Relaxed structures from a DFT study of Ir substituting for Al at the Σ3 (112)[1-10] symmetric tilt grain boundary in CsCl-type IrAl

They can include metastable forms and reference structures, such as a clean host or a free molecule. Learned potentials proposed many of the starting structures, and made any amorphous part.

A slab (Al79Ir81, net moment 1.7 μB), relaxed in r2SCAN with the first 24 atoms held:
160
Lattice="8.4672 5.1851 0 -8.4672 5.1851 0 0 0 36.31" pbc="T T F"
Al -0.002 0.932 17.431
Ir -4.236 3.514 17.407
Ir -0.002 3.514 17.407
Ir 4.231 3.514 17.407
Al -4.236 6.117 17.431
Al -0.002 6.117 17.431
Al 4.231 6.117 17.431
Ir -0.002 8.699 17.407
Ir -2.119 1.817 18.763
Ir 2.114 1.817 18.763
Al -6.353 4.407 18.77
Al -2.119 4.407 18.77
Al 2.114 4.407 18.77
Al 6.348 4.407 18.77
Ir -2.119 7.002 18.763
Ir 2.114 7.002 18.763
Al -0.002 0.924 20.101
Ir -4.236 3.503 20.126
Ir -0.002 3.503 20.126
Ir 4.231 3.503 20.126
Al -4.236 6.109 20.101
Al -0.002 6.109 20.101
Al 4.231 6.109 20.101
Ir -0.002 8.688 20.126
Al -6.299 5.928 6.517
Al -2.172 5.929 6.518
Al 2.096 5.931 6.474
Al 6.367 5.932 6.474
Ir -2.064 3.285 6.624
Ir 2.061 8.47 6.63
Ir 2.091 3.351 6.656
Ir -2.1 8.537 6.656
Ir -4.234 4.346 7.272
Al -0.005 4.294 7.534
Al 4.229 4.294 7.475
Al -0.004 9.479 7.53
Ir 4.232 6.818 7.638
Ir 0 1.647 7.679
Ir -0.005 6.832 7.678
Ir -4.237 6.879 7.764
Al -2.131 2.574 8.917
Al 2.104 2.575 8.938
Al -2.111 7.76 8.937
Al 2.125 7.758 8.921
Ir -6.362 5.176 8.985
Ir -2.115 5.177 8.988
Ir 2.113 5.17 8.96
Ir 6.346 5.169 8.96
Al -0.005 0.873 10.073
Ir -4.238 3.499 10.136
Ir 4.23 3.492 10.15
Al -4.238 6.067 10.109
Al -0.003 6.058 10.073
Al 4.23 6.082 10.053
Ir -0.001 3.47 10.16
Ir -0.007 8.655 10.16
Al 2.116 4.335 11.349
Al 6.345 4.335 11.35
Ir -2.115 1.737 11.365
Ir 2.107 1.746 11.389
Al -6.351 4.332 11.353
Al -2.123 4.331 11.354
Ir -2.114 6.931 11.389
Ir 2.108 6.922 11.367
Al -4.237 2.627 12.528
Ir -0.004 0.03 12.589
Al -0.006 2.621 12.559
Al 4.231 2.629 12.552
Ir -4.238 5.221 12.593
Ir -0.003 5.215 12.589
Ir 4.23 5.22 12.579
Al -0.001 7.807 12.56
Ir -2.122 3.488 13.797
Ir 2.113 3.491 13.803
Al -6.355 6.079 13.807
Al -2.119 6.079 13.807
Al 2.116 6.079 13.8
Al 6.345 6.079 13.8
Ir -2.121 8.677 13.803
Ir 2.115 8.674 13.797
Ir -0.005 1.77 15
Al -4.237 4.363 15.02
Al -0.004 4.363 15.019
Al 4.23 4.367 15.016
Ir -4.237 6.957 14.999
Ir -0.002 6.955 15
Ir 4.23 6.958 14.993
Al -0.003 9.549 15.019
Ir -6.353 5.231 16.249
Ir -2.119 5.231 16.249
Ir 2.114 5.232 16.248
Ir 6.347 5.233 16.249
Al -2.12 2.633 16.272
Al 2.115 2.634 16.272
Al -2.12 7.819 16.273
Al 2.115 7.818 16.272
Al -2.119 2.627 21.269
Al 2.114 2.627 21.269
Ir -6.353 5.228 21.278
Ir -2.12 5.228 21.278
Ir 2.114 5.228 21.278
Ir 6.347 5.228 21.278
Al -2.119 7.812 21.269
Al 2.114 7.812 21.269
Ir -0.004 1.754 22.534
Al -4.237 4.35 22.512
Al -0.003 4.351 22.512
Al 4.23 4.351 22.512
Ir -4.237 6.94 22.534
Ir -0.003 6.94 22.534
Ir 4.23 6.939 22.534
Al -0.003 9.536 22.512
Ir -2.121 3.488 23.723
Ir 2.112 3.488 23.723
Al -6.354 6.07 23.748
Al -2.12 6.07 23.748
Al 2.114 6.07 23.748
Al 6.347 6.07 23.748
Ir -2.121 8.673 23.723
Ir 2.112 8.673 23.723
Ir -0.004 0.002 24.944
Ir -4.238 5.187 24.944
Ir -0.004 5.187 24.944
Ir 4.229 5.187 24.944
Al -4.237 2.6 24.966
Al -0.003 2.6 24.966
Al 4.23 2.6 24.966
Al -0.003 7.786 24.966
Ir -2.121 1.742 26.157
Ir 2.113 1.742 26.157
Al -6.354 4.329 26.24
Al -2.12 4.329 26.24
Al 2.113 4.329 26.24
Al 6.347 4.329 26.24
Ir -2.121 6.927 26.157
Ir 2.113 6.927 26.157
Al -0.003 0.84 27.388
Ir -4.237 3.437 27.351
Ir -0.004 3.436 27.351
Ir 4.23 3.437 27.351
Al -4.236 6.025 27.388
Al -0.003 6.025 27.388
Al 4.231 6.025 27.388
Ir -0.004 8.622 27.351
Ir -6.35 5.108 28.639
Ir -2.116 5.108 28.639
Ir 2.117 5.108 28.639
Ir 6.351 5.108 28.639
Al -2.119 2.564 28.804
Al 2.115 2.564 28.804
Al -2.119 7.749 28.804
Al 2.115 7.749 28.804
Ir -0.001 1.634 29.66
Ir -4.234 6.819 29.66
Ir -0.001 6.819 29.66
Ir 4.233 6.819 29.66
Al -4.233 4.23 29.813
Al 0.001 4.23 29.813
Al 4.234 4.23 29.813
Al 0.001 9.415 29.813
